Relaxed structures: C2/m TiO(001) on P63/mmc Ru(10-11)

4 cells of TiO(001) on 6 of Ru(10-11), with [010] along [1-210]; the film is strained by +4.7% and −1.9% in the plane and −1.6% along its normal. The learned potential PET-MAD placed the film on the substrate, for up to three pairs of terminations. DFT then relaxed up to 6 Å on each side of the interface, with the rest of the substrate held and the rest of the film rigid, and the same atoms of each slab alone.

The interface (60 O, 72 Ru and 60 Ti atoms), relaxed in r2SCAN+rVV10:
192
Lattice="-8.0975 0 0 0 -9.7305 0 0 0 40.96" pbc="T T F"
Ru -5.4 -5.038 6.684
Ru -2.7 -5.038 6.684
Ru -0.001 -5.038 6.684
Ru -6.749 -0.173 6.684
Ru -4.05 -0.173 6.684
Ru -1.351 -0.173 6.684
Ru -6.748 -7.259 6.968
Ru -4.049 -7.259 6.968
Ru -1.35 -7.259 6.968
Ru -5.398 -2.393 6.968
Ru -2.699 -2.393 6.968
Ru 0 -2.393 6.968
Ru -5.4 -8.813 8.64
Ru -2.701 -8.813 8.64
Ru -0.002 -8.813 8.64
Ru -6.75 -3.947 8.64
Ru -4.051 -3.947 8.64
Ru -1.352 -3.947 8.64
Ru -5.399 -6.187 8.944
Ru -2.7 -6.187 8.944
Ru 0 -6.187 8.944
Ru -6.748 -1.321 8.944
Ru -4.049 -1.321 8.944
Ru -1.35 -1.321 8.944
Ru -6.749 -7.674 10.693
Ru -4.049 -7.674 10.693
Ru -1.35 -7.674 10.693
Ru -5.399 -2.808 10.693
Ru -2.7 -2.808 10.693
Ru -0.001 -2.808 10.693
Ru -6.748 -5.054 11.03
Ru -4.049 -5.054 11.03
Ru -1.35 -5.054 11.03
Ru -5.399 -0.189 11.03
Ru -2.7 -0.189 11.03
Ru -0.001 -0.189 11.03
Ru -5.393 -6.552 12.735
Ru -2.705 -6.557 12.745
Ru -0.006 -6.549 12.726
Ru -6.743 -1.684 12.726
Ru -4.044 -1.692 12.745
Ru -1.356 -1.687 12.735
Ru -6.741 -8.801 13.054
Ru -4.043 -8.803 13.06
Ru -1.362 -8.798 13.055
Ru -5.387 -3.933 13.055
Ru -2.706 -3.938 13.06
Ru -0.008 -3.936 13.054
Ru -6.747 -5.401 14.72
Ru -0.002 -0.536 14.72
Ru -1.349 -5.413 14.774
Ru -5.4 -0.548 14.774
Ru -4.041 -5.424 14.861
Ru -2.708 -0.559 14.861
Ru -5.39 -7.681 15.125
Ru -0.01 -7.69 15.088
Ru -6.74 -2.825 15.088
Ru -1.359 -2.816 15.125
Ru -2.702 -7.653 15.154
Ru -4.048 -2.788 15.154
Ru -6.782 -9.163 16.809
Ru -4.035 -9.229 16.836
Ru -1.354 -9.181 16.78
Ru -2.714 -4.364 16.837
Ru -8.065 -4.297 16.809
Ru -5.396 -4.316 16.78
Ru -6.76 -6.503 17.078
Ru -1.313 -6.517 17.13
Ru -5.436 -1.652 17.13
Ru -8.087 -1.637 17.078
Ru -4.063 -6.604 17.191
Ru -2.686 -1.739 17.192
Ti -2.358 -8.034 18.826
Ti -4.391 -3.17 18.826
Ti -6.4 -8.019 18.893
Ti -0.351 -3.154 18.892
O -4.391 -7.936 19.242
O -2.359 -3.071 19.241
Ti -6.428 -5.099 19.26
Ti -0.322 -0.234 19.261
O -0.319 -8.025 19.389
Ti -2.385 -5.104 19.445
O -6.431 -3.159 19.389
Ti -4.365 -0.239 19.442
O -4.417 -4.898 20.037
O -2.334 -0.032 20.037
O -0.336 -4.907 20.066
O -6.413 -0.042 20.065
Ti -4.391 -6.85 20.863
Ti -0.334 -6.846 20.875
Ti -6.415 -1.981 20.875
Ti -2.359 -1.985 20.863
O -4.381 -8.832 21.711
O -2.37 -3.967 21.71
O -0.337 -8.786 21.843
O -6.414 -3.92 21.844
Ti -6.42 -8.663 21.894
Ti -2.348 -8.66 21.879
Ti -4.402 -3.794 21.879
Ti -0.33 -3.798 21.894
Ti -2.37 -5.869 22.631
Ti -4.381 -1.003 22.632
Ti -6.414 -5.836 22.677
O -4.395 -5.756 22.68
O -0.34 -5.761 22.694
Ti -0.337 -0.971 22.676
O -6.411 -0.896 22.694
O -2.356 -0.89 22.68
O -6.396 -7.748 23.62
O -2.377 -7.749 23.615
O -4.373 -2.884 23.616
O -0.354 -2.883 23.62
O -4.387 -9.715 24.518
O -0.339 -9.715 24.518
O -6.412 -4.849 24.518
O -2.363 -4.849 24.518
Ti -6.412 -9.653 24.587
Ti -2.363 -9.653 24.587
Ti -4.388 -4.787 24.587
Ti -0.339 -4.787 24.587
Ti -6.412 -6.833 25.346
Ti -2.363 -6.833 25.346
Ti -4.387 -1.967 25.346
Ti -0.339 -1.967 25.346
O -4.387 -6.729 25.473
O -0.338 -6.729 25.473
O -6.411 -1.864 25.473
O -2.362 -1.864 25.473
Ti -4.385 -8.667 26.338
Ti -0.336 -8.667 26.338
Ti -6.409 -3.802 26.338
Ti -2.361 -3.802 26.338
O -6.411 -5.74 27.199
O -2.363 -5.74 27.199
O -4.387 -0.875 27.199
O -0.338 -0.875 27.199
Ti -4.388 -5.631 27.314
Ti -0.339 -5.631 27.314
Ti -6.412 -0.766 27.314
Ti -2.363 -0.766 27.314
Ti -6.412 -7.669 28.089
Ti -2.363 -7.669 28.089
Ti -4.388 -2.804 28.089
Ti -0.339 -2.804 28.089
O -4.387 -7.604 28.152
O -0.338 -7.604 28.152
O -6.411 -2.738 28.152
O -2.362 -2.738 28.152
O -6.41 -9.574 29.067
O -2.361 -9.574 29.067
O -4.386 -4.709 29.067
O -0.337 -4.709 29.067
O -6.412 -6.705 29.986
O -2.363 -6.705 29.986
Ti -4.387 -6.592 30.007
Ti -0.338 -6.592 30.007
O -4.388 -1.839 29.986
O -0.339 -1.839 29.986
Ti -6.411 -1.726 30.007
Ti -2.362 -1.726 30.007
Ti -6.411 -8.693 30.817
Ti -2.362 -8.693 30.817
Ti -4.387 -3.828 30.817
Ti -0.338 -3.828 30.817
O -4.386 -8.534 30.913
O -0.338 -8.534 30.913
O -6.411 -3.669 30.913
O -2.362 -3.669 30.913
Ti -6.414 -5.606 31.785
Ti -2.365 -5.606 31.785
Ti -4.389 -0.741 31.785
Ti -0.341 -0.741 31.785
O -6.413 -7.611 32.676
O -2.364 -7.611 32.676
O -4.388 -2.746 32.676
O -0.34 -2.746 32.676
Ti -4.387 -7.413 32.87
Ti -0.338 -7.413 32.87
Ti -6.412 -2.548 32.87
Ti -2.363 -2.548 32.87
O -4.388 -9.361 33.538
O -0.34 -9.361 33.538
O -6.413 -4.496 33.538
O -2.364 -4.496 33.538
Ti -6.413 -9.586 33.589
Ti -2.364 -9.586 33.589
Ti -4.388 -4.721 33.589
Ti -0.34 -4.721 33.589
O -4.394 -6.39 34.358
O -0.345 -6.39 34.358
O -6.418 -1.525 34.358
O -2.369 -1.525 34.358

The strained slab of C2/m TiO(001) alone (60 O and 60 Ti atoms), relaxed in r2SCAN+rVV10:
120
Lattice="-8.0975 0 0 0 -9.7305 0 0 0 28.8" pbc="T T F"
O -4.384 -8.118 6.779
O -0.336 -8.118 6.779
O -6.409 -3.252 6.779
O -2.36 -3.252 6.779
Ti -6.409 -8.021 6.948
Ti -2.36 -8.021 6.948
Ti -4.384 -3.156 6.948
Ti -0.336 -3.156 6.948
Ti -6.409 -5.099 7.722
O -4.384 -5.062 7.697
Ti -2.36 -5.099 7.722
O -0.336 -5.062 7.697
O -6.409 -0.197 7.697
Ti -4.384 -0.234 7.722
O -2.36 -0.197 7.697
Ti -0.336 -0.234 7.722
Ti -4.384 -6.977 8.568
Ti -0.335 -6.977 8.568
Ti -6.408 -2.112 8.569
Ti -2.36 -2.112 8.568
O -4.384 -8.945 9.519
O -0.335 -8.945 9.519
Ti -6.408 -8.687 9.507
Ti -2.36 -8.687 9.507
O -6.409 -4.08 9.519
O -2.36 -4.08 9.519
Ti -4.384 -3.822 9.507
Ti -0.335 -3.822 9.507
Ti -6.409 -6.046 10.397
Ti -2.36 -6.046 10.397
O -4.384 -5.831 10.375
O -0.335 -5.831 10.375
Ti -4.384 -1.181 10.397
Ti -0.335 -1.181 10.397
O -6.409 -0.966 10.375
O -2.36 -0.966 10.375
O -6.408 -7.872 11.341
O -2.36 -7.872 11.341
O -4.384 -3.007 11.341
O -0.334 -3.007 11.341
O -6.408 -4.939 12.236
O -2.359 -4.939 12.236
O -4.383 -0.074 12.236
O -0.335 -0.074 12.236
Ti -4.384 -4.877 12.304
Ti -0.335 -4.877 12.304
Ti -6.408 -0.012 12.304
Ti -2.36 -0.012 12.304
Ti -6.408 -6.922 13.063
Ti -2.359 -6.922 13.063
Ti -4.383 -2.057 13.063
Ti -0.335 -2.057 13.063
O -4.383 -6.818 13.19
O -0.334 -6.818 13.19
O -6.407 -1.953 13.19
O -2.359 -1.953 13.19
Ti -4.381 -8.756 14.055
Ti -0.332 -8.756 14.055
Ti -6.406 -3.891 14.055
Ti -2.357 -3.891 14.055
O -6.408 -5.83 14.916
O -2.359 -5.83 14.916
O -4.383 -0.964 14.916
O -0.335 -0.964 14.916
Ti -4.384 -5.72 15.031
Ti -0.335 -5.72 15.031
Ti -6.408 -0.855 15.031
Ti -2.359 -0.855 15.031
Ti -6.408 -7.758 15.806
Ti -2.36 -7.758 15.806
Ti -4.384 -2.893 15.806
Ti -0.335 -2.893 15.806
O -4.383 -7.693 15.869
O -0.334 -7.693 15.869
O -6.407 -2.828 15.869
O -2.359 -2.828 15.869
O -6.406 -9.664 16.784
O -2.358 -9.664 16.784
O -4.382 -4.798 16.784
O -0.333 -4.798 16.784
O -6.408 -6.794 17.703
O -2.359 -6.794 17.703
Ti -4.383 -6.681 17.724
Ti -0.334 -6.681 17.724
O -4.384 -1.929 17.703
O -0.335 -1.929 17.703
Ti -6.407 -1.816 17.724
Ti -2.359 -1.816 17.724
Ti -6.407 -8.782 18.534
Ti -2.358 -8.782 18.534
Ti -4.383 -3.917 18.534
Ti -0.334 -3.917 18.534
O -4.383 -8.624 18.63
O -0.334 -8.624 18.63
O -6.407 -3.758 18.63
O -2.358 -3.758 18.63
Ti -6.41 -5.696 19.503
Ti -2.361 -5.696 19.503
Ti -4.386 -0.83 19.503
Ti -0.337 -0.83 19.503
O -6.409 -7.701 20.394
O -2.36 -7.701 20.394
O -4.385 -2.835 20.394
O -0.336 -2.835 20.394
Ti -4.383 -7.503 20.587
Ti -0.335 -7.503 20.587
Ti -6.408 -2.638 20.587
Ti -2.359 -2.638 20.587
Ti -6.409 -9.676 21.306
Ti -2.36 -9.676 21.306
O -4.385 -9.451 21.255
O -0.336 -9.451 21.255
Ti -4.384 -4.81 21.306
Ti -0.336 -4.81 21.306
O -6.409 -4.585 21.255
O -2.36 -4.585 21.255
O -4.39 -6.48 22.075
O -0.341 -6.48 22.075
O -6.414 -1.614 22.075
O -2.365 -1.614 22.075
